Relaxed structures: SnO on HfNCl

In the stack, the two sheets are strained by up to about 3% to share a cell.

The stack (Cl24Hf24N24O20Sn20), relaxed in r2SCAN+rVV10:
112
Lattice="7.3251 0 0 0 18.6563 0 0 0 26.4438" pbc="T T F"
Cl 1.831 1.043 7.044
Cl 5.494 1.043 7.044
Cl 0 4.153 7.044
Cl 3.662 4.153 7.044
Cl 1.831 7.263 7.043
Cl 5.494 7.263 7.043
Cl 0 10.37 7.044
Cl 3.662 10.37 7.044
Cl 1.831 13.481 7.044
Cl 5.494 13.481 7.044
Cl 0 16.591 7.042
Cl 3.662 16.591 7.042
Hf 0 0 8.825
Hf 3.662 0 8.825
Hf 1.831 3.109 8.825
Hf 5.494 3.109 8.825
Hf 0 6.218 8.825
Hf 3.662 6.218 8.825
Hf 1.831 9.327 8.825
Hf 5.494 9.327 8.825
Hf 0 12.437 8.825
Hf 3.662 12.437 8.825
Hf 1.831 15.546 8.824
Hf 5.493 15.546 8.824
N 0 2.084 9.254
N 3.662 2.084 9.254
N 1.831 5.194 9.255
N 5.494 5.194 9.255
N 0 8.303 9.255
N 3.662 8.303 9.255
N 1.831 11.412 9.254
N 5.494 11.412 9.254
N -0.001 14.523 9.253
N 3.662 14.523 9.253
N 1.831 17.631 9.254
N 5.494 17.631 9.254
N 1.831 3.098 10.958
N 5.493 3.098 10.958
N 0 6.207 10.959
N 3.663 6.207 10.959
N 1.831 9.315 10.958
N 5.493 9.315 10.958
N 0 12.427 10.956
N 3.663 12.427 10.956
N 1.83 15.534 10.956
N 5.493 15.534 10.956
N 0 18.646 10.957
N 3.663 18.646 10.957
Hf 0 2.073 11.387
Hf 3.662 2.073 11.387
Hf 1.831 5.183 11.387
Hf 5.494 5.183 11.387
Hf 0 8.292 11.387
Hf 3.662 8.292 11.387
Hf 1.831 11.402 11.384
Hf 5.494 11.402 11.384
Hf -0.001 14.511 11.385
Hf 3.662 14.511 11.385
Hf 1.831 17.619 11.384
Hf 5.494 17.619 11.384
Cl 1.833 1.026 13.173
Cl 5.495 1.026 13.173
Cl 3.661 4.136 13.17
Cl 7.323 4.136 13.17
Cl 1.833 7.249 13.177
Cl 5.495 7.249 13.177
Cl 3.66 10.361 13.162
Cl 7.322 10.361 13.162
Cl 1.834 13.468 13.169
Cl 5.497 13.468 13.169
Cl 3.66 16.573 13.158
Cl 7.322 16.573 13.158
Sn 0.31 2.036 17.057
Sn 3.973 2.036 17.057
Sn 0.311 5.769 17.057
Sn 3.974 5.769 17.057
Sn 0.31 9.496 17.063
Sn 3.973 9.496 17.063
Sn 0.309 13.229 17.059
Sn 3.971 13.229 17.059
Sn 0.311 16.963 17.065
Sn 3.974 16.963 17.065
O 0.311 0.172 18.243
O 3.973 0.172 18.243
O 0.311 3.902 18.237
O 3.973 3.902 18.237
O 0.311 7.632 18.242
O 3.973 7.632 18.241
O 0.311 11.364 18.24
O 3.974 11.364 18.24
O 0.311 15.096 18.24
O 3.974 15.096 18.24
O 2.142 2.035 18.281
O 5.804 2.035 18.281
O 2.142 5.768 18.281
O 5.805 5.768 18.281
O 2.141 9.498 18.287
O 5.804 9.499 18.286
O 2.142 13.23 18.281
O 5.805 13.23 18.281
O 2.142 16.961 18.287
O 5.805 16.961 18.287
Sn 2.141 0.172 19.464
Sn 5.804 0.172 19.464
Sn 2.14 3.901 19.46
Sn 5.803 3.901 19.46
Sn 2.142 7.632 19.463
Sn 5.804 7.632 19.463
Sn 2.142 11.364 19.462
Sn 5.804 11.364 19.462
Sn 2.142 15.095 19.463
Sn 5.804 15.095 19.463
